Relaxed structures from a DFT study of these cases:
- N in place of one Si atom in the top plane of the Si-terminated ZrSi2(021) surface; axes c < a < b
- N in place of one Si atom 0.4 Å below the Si-terminated ZrSi2(021) surface; axes c < a < b
- N in place of one Si atom 5.3 Å below the Si-terminated ZrSi2(021) surface; axes c < a < b
- N in place of one Si atom 5.6 Å below the Si-terminated ZrSi2(021) surface; axes c < a < b

They can include metastable forms, forms that only their symmetry keeps from distorting, and reference structures, such as a clean host or a free molecule. Many lattices were held, and may come from another functional. Learned potentials proposed many of the starting structures, and made any amorphous part.

A slab (1 N, 31 Si and 16 Zr atoms), relaxed in rev-vdW-DF2 with the first 16 atoms held:
48
Lattice="8.4584 0 0 -1.6152 7.2137 0 0 0 25.7" pbc="T T F"
Si 7.926 1.775 5.5
Si 7.119 5.381 5.5
Si 4.59 1.028 5.852
Si 3.782 4.634 5.852
Zr 1.922 0.43 6.544
Zr 1.115 4.037 6.544
Zr 6.049 3.248 6.8
Zr 5.241 6.855 6.8
Si 3.381 2.651 7.493
Si 2.574 6.258 7.493
Si 0.045 1.904 7.844
Si -0.763 5.511 7.844
Si 6.331 1.417 8.789
Si 5.524 5.024 8.789
Si 2.995 0.67 9.141
Si 2.187 4.277 9.141
Zr 0.33 0.073 9.841
Zr -0.478 3.679 9.841
Zr 4.465 2.894 10.142
Zr 3.655 6.5 10.138
Si 1.803 2.295 10.805
Si 0.996 5.905 10.793
Si 6.9 1.543 11.131
Si 6.084 5.153 11.134
Si 4.761 1.071 12.128
Si 3.944 4.67 12.136
Si 1.395 0.322 12.458
Si 0.596 3.92 12.453
Zr 6.388 3.314 13.101
Zr 5.57 6.938 13.123
Zr 2.063 6.167 13.416
Zr 2.882 2.524 13.453
Si 0.207 1.934 14.084
Si -0.614 5.54 14.057
Si 5.345 1.221 14.505
Si 4.607 4.795 14.488
Si 2.406 4.378 15.358
Si 3.261 0.686 15.554
Si 7.399 3.538 15.809
Si 6.631 7.198 15.816
Zr 3.995 6.546 16.401
Zr 4.615 2.966 16.575
Zr 0.441 5.723 16.593
Zr 1.322 2.288 16.709
Si 7.098 1.594 17.331
Si 6.321 5.216 17.307
Si 2.552 4.548 17.838
N 3.003 2.845 17.92

A slab (1 N, 31 Si and 16 Zr atoms), relaxed in rev-vdW-DF2 with the first 16 atoms held:
48
Lattice="8.4584 0 0 -1.6152 7.2137 0 0 0 25.7" pbc="T T F"
Si 7.926 1.775 5.5
Si 7.119 5.381 5.5
Si 4.59 1.028 5.852
Si 3.782 4.634 5.852
Zr 1.922 0.43 6.544
Zr 1.115 4.037 6.544
Zr 6.049 3.248 6.8
Zr 5.241 6.855 6.8
Si 3.381 2.651 7.493
Si 2.574 6.258 7.493
Si 0.045 1.904 7.844
Si -0.763 5.511 7.844
Si 6.331 1.417 8.789
Si 5.524 5.024 8.789
Si 2.995 0.67 9.141
Si 2.187 4.277 9.141
Zr 0.328 0.074 9.841
Zr -0.483 3.678 9.838
Zr 4.461 2.896 10.142
Zr 3.655 6.498 10.144
Si 1.797 2.299 10.79
Si 0.989 5.904 10.788
Si 6.898 1.546 11.136
Si 6.104 5.156 11.132
Si 4.759 1.067 12.133
Si 3.995 4.683 12.155
Si 1.392 0.315 12.454
Si 0.572 3.916 12.451
Zr 6.383 3.337 13.121
Zr 5.588 6.924 13.12
Zr 2.861 2.573 13.395
Zr 2.07 6.111 13.393
Si 0.189 1.949 14.106
Si -0.606 5.537 14.098
Si 5.414 1.217 14.472
Si 4.586 4.82 14.563
Si 3.167 0.711 15.221
Si 2.379 4.319 15.414
Si 7.395 3.561 15.864
Si 6.562 7.144 15.85
Zr 4.655 2.822 16.489
Zr 3.78 6.662 16.491
Zr 1.375 2.102 16.64
Zr 0.517 5.887 16.629
N 3.373 0.767 17
Si 7.13 1.596 17.345
Si 6.322 5.196 17.373
Si 2.609 4.374 17.755

A slab (1 N, 31 Si and 16 Zr atoms), relaxed in rev-vdW-DF2 with the first 16 atoms held:
48
Lattice="8.4584 0 0 -1.6152 7.2137 0 0 0 25.7" pbc="T T F"
Si 7.926 1.775 5.5
Si 7.119 5.381 5.5
Si 4.59 1.028 5.852
Si 3.782 4.634 5.852
Zr 1.922 0.43 6.544
Zr 1.115 4.037 6.544
Zr 6.049 3.248 6.8
Zr 5.241 6.855 6.8
Si 3.381 2.651 7.493
Si 2.574 6.258 7.493
Si 0.045 1.904 7.844
Si -0.763 5.511 7.844
Si 6.331 1.417 8.789
Si 5.524 5.024 8.789
Si 2.995 0.67 9.141
Si 2.187 4.277 9.141
Zr 0.324 0.074 9.841
Zr -0.483 3.679 9.841
Zr 4.461 2.896 10.141
Zr 3.656 6.497 10.139
Si 1.794 2.301 10.8
Si 0.988 5.903 10.796
Si 6.892 1.544 11.135
Si 6.093 5.155 11.139
Si 4.75 1.061 12.133
Si 3.97 4.68 12.143
Si 1.402 0.313 12.434
Si 0.59 3.921 12.446
Zr 6.375 3.319 13.119
Zr 5.576 6.939 13.129
Zr 2.866 2.537 13.412
Zr 2.059 6.139 13.403
Si 0.182 1.943 14.089
Si -0.629 5.54 14.129
Si 5.341 1.193 14.509
Si 4.601 4.824 14.513
Si 3.114 0.694 15.355
Si 2.463 4.347 15.434
Si 7.446 3.572 15.765
Si 6.674 7.18 15.769
Zr 1.303 2.229 16.588
Zr 4.773 2.869 16.59
Zr 3.925 6.668 16.614
Zr 0.493 5.753 16.667
Si 6.331 5.216 17.307
Si 3.307 0.77 17.836
N 5.028 1.13 17.824
Si 2.651 4.369 17.788

A slab (1 N, 31 Si and 16 Zr atoms), relaxed in rev-vdW-DF2 with the first 16 atoms held:
48
Lattice="8.4584 0 0 -1.6152 7.2137 0 0 0 25.7" pbc="T T F"
Si 7.926 1.775 5.5
Si 7.119 5.381 5.5
Si 4.59 1.028 5.852
Si 3.782 4.634 5.852
Zr 1.922 0.43 6.544
Zr 1.115 4.037 6.544
Zr 6.049 3.248 6.8
Zr 5.241 6.855 6.8
Si 3.381 2.651 7.493
Si 2.574 6.258 7.493
Si 0.045 1.904 7.844
Si -0.763 5.511 7.844
Si 6.331 1.417 8.789
Si 5.524 5.024 8.789
Si 2.995 0.67 9.141
Si 2.187 4.277 9.141
Zr 0.339 0.065 9.843
Zr -0.466 3.663 9.828
Zr 3.666 6.498 10.129
Zr 4.451 2.887 10.151
Si 1.037 5.85 10.722
Si 1.75 2.16 10.942
Si 6.904 1.546 11.101
Si 6.129 5.149 11.119
Si 4.813 1.078 12.137
Si 3.993 4.712 12.136
Si 0.591 4.058 12.416
N 1.403 1.078 12.477
Zr 6.432 3.324 13.084
Zr 5.64 6.944 13.067
Zr 2.927 2.56 13.385
Zr 2.063 6.195 13.374
Si 0.349 1.852 13.846
Si -0.583 5.476 14.105
Si 5.487 1.229 14.481
Si 4.658 4.859 14.478
Si 2.469 4.384 15.346
Si 3.313 0.755 15.381
Si 8.303 0.015 15.708
Si 7.462 3.63 15.777
Zr 4.765 2.993 16.426
Zr 3.965 6.594 16.432
Zr 1.344 2.214 16.538
Zr 0.536 5.835 16.612
Si 7.211 1.625 17.225
Si 6.386 5.268 17.262
Si 3.478 0.816 17.711
Si 2.665 4.401 17.685

A slab (1 N, 31 Si and 16 Zr atoms), relaxed in rev-vdW-DF2 with the first 16 atoms held:
48
Lattice="8.4584 0 0 -1.6152 7.2137 0 0 0 25.7" pbc="T T F"
Si 7.926 1.775 5.5
Si 7.119 5.381 5.5
Si 4.59 1.028 5.852
Si 3.782 4.634 5.852
Zr 1.922 0.43 6.544
Zr 1.115 4.037 6.544
Zr 6.049 3.248 6.8
Zr 5.241 6.855 6.8
Si 3.381 2.651 7.493
Si 2.574 6.258 7.493
Si 0.045 1.904 7.844
Si -0.763 5.511 7.844
Si 6.331 1.417 8.789
Si 5.524 5.024 8.789
Si 2.995 0.67 9.141
Si 2.187 4.277 9.141
Zr 0.296 0.066 9.849
Zr -0.446 3.686 9.864
Zr 4.456 2.872 10.163
Zr 3.642 6.516 10.159
Si 1.799 2.045 11.006
Si 0.887 6.116 10.995
Si 6.898 1.572 11.113
Si 6.09 5.122 11.109
N 1.459 0.316 11.833
Si 4.835 1.069 12.201
Si 3.994 4.693 12.161
Si 0.675 3.935 12.441
Zr 6.461 3.347 13.128
Zr 5.798 6.974 13.071
Zr 2.964 2.588 13.468
Zr 2.152 6.136 13.466
Si 0.271 2.039 14.159
Si -0.507 5.48 14.167
Si 5.566 1.22 14.53
Si 4.684 4.868 14.492
Si 3.356 0.746 15.419
Si 2.531 4.357 15.445
Si 7.544 3.58 15.81
Si 6.776 7.196 15.762
Zr 4.832 2.979 16.462
Zr 4.028 6.587 16.482
Zr 1.411 2.203 16.686
Zr 0.609 5.811 16.694
Si 7.262 1.579 17.319
Si 6.443 5.252 17.319
Si 3.564 0.802 17.76
Si 2.756 4.397 17.778

A slab (1 N, 31 Si and 16 Zr atoms), relaxed in rev-vdW-DF2 with the first 16 atoms held:
48
Lattice="8.4584 0 0 -1.6152 7.2137 0 0 0 25.7" pbc="T T F"
Si 7.926 1.775 5.5
Si 7.119 5.381 5.5
Si 4.59 1.028 5.852
Si 3.782 4.634 5.852
Zr 1.922 0.43 6.544
Zr 1.115 4.037 6.544
Zr 6.049 3.248 6.8
Zr 5.241 6.855 6.8
Si 3.381 2.651 7.493
Si 2.574 6.258 7.493
Si 0.045 1.904 7.844
Si -0.763 5.511 7.844
Si 6.331 1.417 8.789
Si 5.524 5.024 8.789
Si 2.995 0.67 9.141
Si 2.187 4.277 9.141
Zr 0.297 0.09 9.824
Zr -0.511 3.654 9.85
Zr 3.666 6.482 10.113
Zr 4.462 2.898 10.16
Si 1.72 2.267 10.781
Si 1.001 5.93 10.822
Si 6.725 1.458 11.13
Si 6.157 5.218 11.141
N 4.356 3.087 12.234
Si 3.947 4.83 12.21
Si 1.372 0.316 12.458
Si 0.575 3.901 12.451
Zr 6.341 3.317 13.133
Zr 5.527 6.932 13.139
Zr 2.82 2.491 13.477
Zr 2.009 6.136 13.486
Si 0.131 1.907 14.115
Si -0.641 5.533 14.09
Si 5.231 1.114 14.428
Si 4.696 4.899 14.713
Si 2.438 4.342 15.45
Si 3.195 0.69 15.493
Si 7.402 3.533 15.828
Si 6.584 7.16 15.833
Zr 4.692 2.903 16.512
Zr 3.848 6.582 16.583
Zr 1.259 2.168 16.701
Zr 0.433 5.757 16.667
Si 7.122 1.592 17.335
Si 6.278 5.179 17.331
Si 3.358 0.746 17.84
Si 2.572 4.361 17.793

A slab (1 N, 31 Si and 16 Zr atoms), relaxed in rev-vdW-DF2 with the first 16 atoms held:
48
Lattice="8.4584 0 0 -1.6152 7.2137 0 0 0 25.7" pbc="T T F"
Si 7.926 1.775 5.5
Si 7.119 5.381 5.5
Si 4.59 1.028 5.852
Si 3.782 4.634 5.852
Zr 1.922 0.43 6.544
Zr 1.115 4.037 6.544
Zr 6.049 3.248 6.8
Zr 5.241 6.855 6.8
Si 3.381 2.651 7.493
Si 2.574 6.258 7.493
Si 0.045 1.904 7.844
Si -0.763 5.511 7.844
Si 6.331 1.417 8.789
Si 5.524 5.024 8.789
Si 2.995 0.67 9.141
Si 2.187 4.277 9.141
Zr 0.297 0.083 9.838
Zr -0.471 3.664 9.852
Zr 4.466 2.8 10.195
Zr 3.618 6.589 10.198
Si 1.804 2.288 10.767
Si 0.999 5.914 10.757
Si 6.144 5.159 11.105
Si 6.724 1.507 11.219
N 4.914 1.109 11.713
Si 4.077 4.7 12.145
Si 1.499 0.338 12.394
Si 0.738 3.945 12.438
Zr 6.558 3.377 13.118
Zr 5.749 6.947 13.116
Zr 3.118 2.466 13.271
Zr 2.247 6.304 13.271
Si 0.394 1.98 14.04
Si -0.423 5.584 14.031
Si 5.652 1.262 14.541
Si 4.798 4.857 14.507
Si 3.451 0.768 15.349
Si 2.597 4.364 15.277
Si 7.607 3.601 15.771
Si 6.805 7.191 15.776
Zr 4.89 2.995 16.45
Zr 4.087 6.584 16.452
Zr 1.481 2.219 16.566
Zr 0.673 5.823 16.573
Si 7.319 1.628 17.259
Si 6.533 5.24 17.298
Si 2.786 4.405 17.647
Si 3.596 0.8 17.695
